Relaxed crystal structures

MnFePd5Cd (P4/mmm), relaxed in r2SCAN:
{"group": "P4/mmm", "cell": {"a": 4.071, "c": 7.311}, "sites": [["Mn", "1a", 0, 0, 0], ["Fe", "1b", 0, 0, 0.5], ["Cd", "1c", 0.5, 0.5, 0], ["Pd", "1d", 0.5, 0.5, 0.5], ["Pd", "4i", 0, 0.5, 0.2548]]}

FePd2Cu (P4/mmm), relaxed in r2SCAN:
{"group": "P4/mmm", "cell": {"a": 2.767, "c": 7.059}, "sites": [["Fe", "1a", 0, 0, 0], ["Pd", "2h", 0.5, 0.5, 0.251], ["Cu", "1b", 0, 0, 0.5]]}

FeCoPd6 (P4/mmm), relaxed in r2SCAN:
{"group": "P4/mmm", "cell": {"a": 3.845, "c": 7.751}, "sites": [["Co", "1a", 0, 0, 0], ["Fe", "1b", 0, 0, 0.5], ["Pd", "1c", 0.5, 0.5, 0], ["Pd", "1d", 0.5, 0.5, 0.5], ["Pd", "4i", 0, 0.5, 0.2512]]}
